Relaxed surfaces of Au5Li3 (Cmmm)

Miller indices refer to the conventional cell with roughly a = 8.2 Å, b = 7.5 Å, c = 4.0 Å. A slab's termination, or an adsorbate's site, needn't be the most stable one. Unless it was free, the lattice is the bulk crystal's, which may come from another functional.

A (001) slab (15 Au and 9 Li atoms), relaxed in r2SCAN with the first 12 atoms held:
24
Lattice="5.5095 0 0 -0.5307 5.4839 0 0 0 24.595" pbc="T T F"
Li 2.489 2.742 5.573
Au 0 0 5.893
Au 2.755 0 5.965
Au -0.265 2.742 5.965
Li 4.172 1.214 7.927
Au 1.472 1.621 7.926
Au 3.507 3.863 7.926
Li 0.807 4.27 7.927
Au 0 0 10.01
Au 2.755 0 10.01
Au -0.265 2.742 10.01
Li 2.489 2.742 10.01
Li 4.134 1.249 12.12
Au 1.384 1.524 12.076
Au 3.595 3.96 12.076
Li 0.845 4.235 12.12
Li 2.489 2.742 14.054
Au 2.755 0 14.154
Au -0.265 2.742 14.154
Au 0 0 14.331
Au 1.538 1.694 16.157
Au 3.441 3.79 16.157
Li 4.201 1.188 16.401
Li 0.778 4.295 16.401

A (001) slab (15 Au and 9 Li atoms), relaxed in r2SCAN with the first 12 atoms held:
24
Lattice="5.5095 0 0 -0.5307 5.4839 0 0 0 24.595" pbc="T T F"
Li 4.2 1.189 5.696
Li 0.779 4.295 5.696
Au 1.534 1.69 5.934
Au 3.445 3.794 5.934
Au 0 0 7.788
Au 2.755 0 7.943
Au -0.265 2.742 7.943
Li 2.489 2.742 8.013
Li 4.135 1.248 10.01
Au 1.417 1.561 10.01
Au 3.562 3.923 10.01
Li 0.844 4.236 10.01
Au 0 0 12.108
Au 2.755 0 12.088
Au -0.265 2.742 12.088
Li 2.489 2.742 12.066
Li 4.172 1.214 14.174
Au 1.476 1.626 14.171
Au 3.503 3.858 14.171
Li 0.806 4.27 14.174
Au 2.755 0 16.135
Au -0.265 2.742 16.135
Au 0 0 16.206
Li 2.489 2.742 16.525

A (001) slab with H added as an adsorbate (30 Au, 1 H and 18 Li atoms), relaxed in r2SCAN with the first 24 atoms held:
49
Lattice="4.9788 5.4839 0 -6.0402 5.4839 0 0 0 24.595" pbc="T T F"
Li -3.02 2.742 5.573
Li 2.489 2.742 5.573
Au 0 0 5.893
Au -0.531 5.484 5.893
Au -0.265 2.742 5.965
Au -3.285 5.484 5.965
Au 2.224 5.484 5.965
Au -0.796 8.226 5.965
Li -1.337 1.214 7.927
Au 1.472 1.621 7.926
Au -2.002 3.863 7.926
Au 3.507 3.863 7.926
Li -4.703 4.27 7.927
Li 0.807 4.27 7.927
Li -1.868 6.698 7.927
Au 0.941 7.105 7.926
Au 0 0 10.01
Li -3.02 2.742 10.01
Au -0.265 2.742 10.01
Li 2.489 2.742 10.01
Au -3.285 5.484 10.01
Au -0.531 5.484 10.01
Au 2.224 5.484 10.01
Au -0.796 8.226 10.01
Li -1.364 1.238 12.123
Au 1.387 1.528 12.08
Au -1.932 3.94 12.075
Au 3.591 3.956 12.08
Li -4.676 4.245 12.123
Li 0.833 4.245 12.116
Li -1.895 6.722 12.116
Au 0.871 7.027 12.075
Li -3.02 2.742 14.076
Li 2.489 2.742 14.077
Au -0.249 2.755 14.153
Au -3.274 5.502 14.153
Au 2.213 5.466 14.153
Au -0.813 8.213 14.153
Au -0.531 5.484 14.336
Au 0 0 14.378
Au 1.457 1.605 16.178
Au -2.068 3.79 16.171
Au 3.522 3.879 16.178
Au 1.007 7.177 16.171
Li -1.336 1.213 16.449
Li -4.704 4.271 16.449
Li 0.785 4.29 16.396
Li -1.846 6.678 16.396
H 2.489 2.742 17.104

A (001) slab with H added as an adsorbate (30 Au, 1 H and 18 Li atoms), relaxed in r2SCAN with the first 24 atoms held:
49
Lattice="4.9788 5.4839 0 -6.0402 5.4839 0 0 0 24.595" pbc="T T F"
Li -3.02 2.742 5.573
Li 2.489 2.742 5.573
Au 0 0 5.893
Au -0.531 5.484 5.893
Au -0.265 2.742 5.965
Au -3.285 5.484 5.965
Au 2.224 5.484 5.965
Au -0.796 8.226 5.965
Li -1.337 1.214 7.927
Au 1.472 1.621 7.926
Au -2.002 3.863 7.926
Au 3.507 3.863 7.926
Li -4.703 4.27 7.927
Li 0.807 4.27 7.927
Li -1.868 6.698 7.927
Au 0.941 7.105 7.926
Au 0 0 10.01
Li -3.02 2.742 10.01
Au -0.265 2.742 10.01
Li 2.489 2.742 10.01
Au -3.285 5.484 10.01
Au -0.531 5.484 10.01
Au 2.224 5.484 10.01
Au -0.796 8.226 10.01
Au 1.395 1.567 12.057
Au -1.863 3.943 12.105
Au 3.563 3.965 12.07
Li 0.838 4.262 12.118
Li -1.909 6.74 12.123
Li 3.586 6.747 12.124
Au 0.826 7.023 12.083
Li 0.294 9.72 12.102
Li 2.466 2.737 14.074
Au -3.341 5.481 14.112
Li 1.941 8.233 14.063
Au -0.207 2.809 14.233
Au 2.153 5.513 14.156
Au 4.919 5.515 14.234
Au -0.841 8.269 14.159
Au -0.61 5.542 14.399
Au 3.384 3.834 16.133
Au 1.304 1.675 16.212
Au -2.123 3.796 16.169
Au 0.918 7.253 16.163
Li 0.736 4.367 16.432
Li 3.548 6.665 16.401
Li -4.757 4.441 16.508
Li -2.098 6.655 16.497
H -4.083 6.33 17.49

A (001) slab with H added as an adsorbate (30 Au, 1 H and 18 Li atoms), relaxed in r2SCAN with the first 24 atoms held:
49
Lattice="4.9788 5.4839 0 -6.0402 5.4839 0 0 0 24.595" pbc="T T F"
Li -3.02 2.742 5.573
Li 2.489 2.742 5.573
Au 0 0 5.893
Au -0.531 5.484 5.893
Au -0.265 2.742 5.965
Au -3.285 5.484 5.965
Au 2.224 5.484 5.965
Au -0.796 8.226 5.965
Li -1.337 1.214 7.927
Au 1.472 1.621 7.926
Au -2.002 3.863 7.926
Au 3.507 3.863 7.926
Li -4.703 4.27 7.927
Li 0.807 4.27 7.927
Li -1.868 6.698 7.927
Au 0.941 7.105 7.926
Au 0 0 10.01
Li -3.02 2.742 10.01
Au -0.265 2.742 10.01
Li 2.489 2.742 10.01
Au -3.285 5.484 10.01
Au -0.531 5.484 10.01
Au 2.224 5.484 10.01
Au -0.796 8.226 10.01
Au 1.427 1.572 12.049
Au -1.918 3.956 12.096
Au 3.59 3.955 12.077
Li 0.832 4.258 12.127
Li -1.882 6.722 12.127
Li 3.598 6.726 12.118
Au 0.861 7.016 12.083
Li 0.308 9.713 12.118
Li 2.483 2.735 14.095
Li 1.95 8.216 14.079
Au -0.233 2.737 14.17
Au -3.293 5.516 14.17
Au 2.195 5.46 14.162
Au 4.966 5.47 14.231
Au -0.817 8.195 14.162
Au -0.554 5.458 14.41
Au 1.342 1.478 16.219
Au -2.103 3.752 16.175
Au 3.473 3.825 16.156
Au 0.982 7.15 16.173
Li 0.775 4.175 16.461
Li 3.615 6.625 16.463
Li -1.96 6.657 16.461
Li 0.206 9.72 16.463
H 1.537 1.693 17.8

A (001) slab with S added as an adsorbate (30 Au, 18 Li and 1 S atoms), relaxed in r2SCAN with the first 24 atoms held:
49
Lattice="4.9788 5.4839 0 -6.0402 5.4839 0 0 0 24.595" pbc="T T F"
Li -3.02 2.742 5.573
Li 2.489 2.742 5.573
Au 0 0 5.893
Au -0.531 5.484 5.893
Au -0.265 2.742 5.965
Au -3.285 5.484 5.965
Au 2.224 5.484 5.965
Au -0.796 8.226 5.965
Li -1.337 1.214 7.927
Au 1.472 1.621 7.926
Au -2.002 3.863 7.926
Au 3.507 3.863 7.926
Li -4.703 4.27 7.927
Li 0.807 4.27 7.927
Li -1.868 6.698 7.927
Au 0.941 7.105 7.926
Au 0 0 10.01
Li -3.02 2.742 10.01
Au -0.265 2.742 10.01
Li 2.489 2.742 10.01
Au -3.285 5.484 10.01
Au -0.531 5.484 10.01
Au 2.224 5.484 10.01
Au -0.796 8.226 10.01
Li -1.371 1.245 12.106
Au 1.395 1.537 12.096
Au 3.584 3.947 12.096
Au -1.922 3.952 12.076
Li -4.669 4.239 12.106
Li 0.832 4.247 12.121
Li -1.893 6.721 12.121
Au 0.86 7.016 12.076
Li -3.02 2.742 14.054
Au -0.252 2.778 14.134
Au -3.251 5.501 14.134
Au 2.189 5.467 14.134
Au -0.81 8.19 14.134
Li 2.489 2.742 14.158
Au 0 0 14.288
Au -0.531 5.484 14.538
Au 1.324 1.459 16.155
Au -2.085 3.772 16.161
Au 3.655 4.025 16.155
Au 1.024 7.196 16.161
Li -1.361 1.236 16.457
Li -4.679 4.248 16.457
Li 0.856 4.225 16.614
Li -1.918 6.743 16.614
S 2.489 2.742 17.771

A (001) slab with S added as an adsorbate (30 Au, 18 Li and 1 S atoms), relaxed in r2SCAN with the first 24 atoms held:
49
Lattice="4.9788 5.4839 0 -6.0402 5.4839 0 0 0 24.595" pbc="T T F"
Li -3.02 2.742 5.573
Li 2.489 2.742 5.573
Au 0 0 5.893
Au -0.531 5.484 5.893
Au -0.265 2.742 5.965
Au -3.285 5.484 5.965
Au 2.224 5.484 5.965
Au -0.796 8.226 5.965
Li -1.337 1.214 7.927
Au 1.472 1.621 7.926
Au -2.002 3.863 7.926
Au 3.507 3.863 7.926
Li -4.703 4.27 7.927
Li 0.807 4.27 7.927
Li -1.868 6.698 7.927
Au 0.941 7.105 7.926
Au 0 0 10.01
Li -3.02 2.742 10.01
Au -0.265 2.742 10.01
Li 2.489 2.742 10.01
Au -3.285 5.484 10.01
Au -0.531 5.484 10.01
Au 2.224 5.484 10.01
Au -0.796 8.226 10.01
Li -1.373 1.247 12.086
Au -1.971 4.01 12.101
Au 3.586 3.951 12.072
Li -4.667 4.246 12.128
Li 0.843 4.236 12.086
Li -1.904 6.722 12.128
Au -4.6 6.958 12.101
Au 0.862 7.017 12.072
Au -0.265 2.742 14.02
Li -3.014 2.768 14.07
Au 2.224 5.484 14.145
Li -3.557 8.199 14.07
Au -0.796 8.226 14.11
Au -0.017 0.018 14.285
Au -0.514 5.466 14.285
Au -3.285 5.484 14.405
Au 0.953 7.209 16.105
Au -2.545 9.243 16.105
Au 1.422 1.713 16.205
Au -1.953 3.771 16.205
Li -4.694 4.321 16.436
Li -1.877 6.647 16.436
Li 0.896 4.475 16.618
Li 3.552 6.493 16.618
S -0.265 2.742 17.67
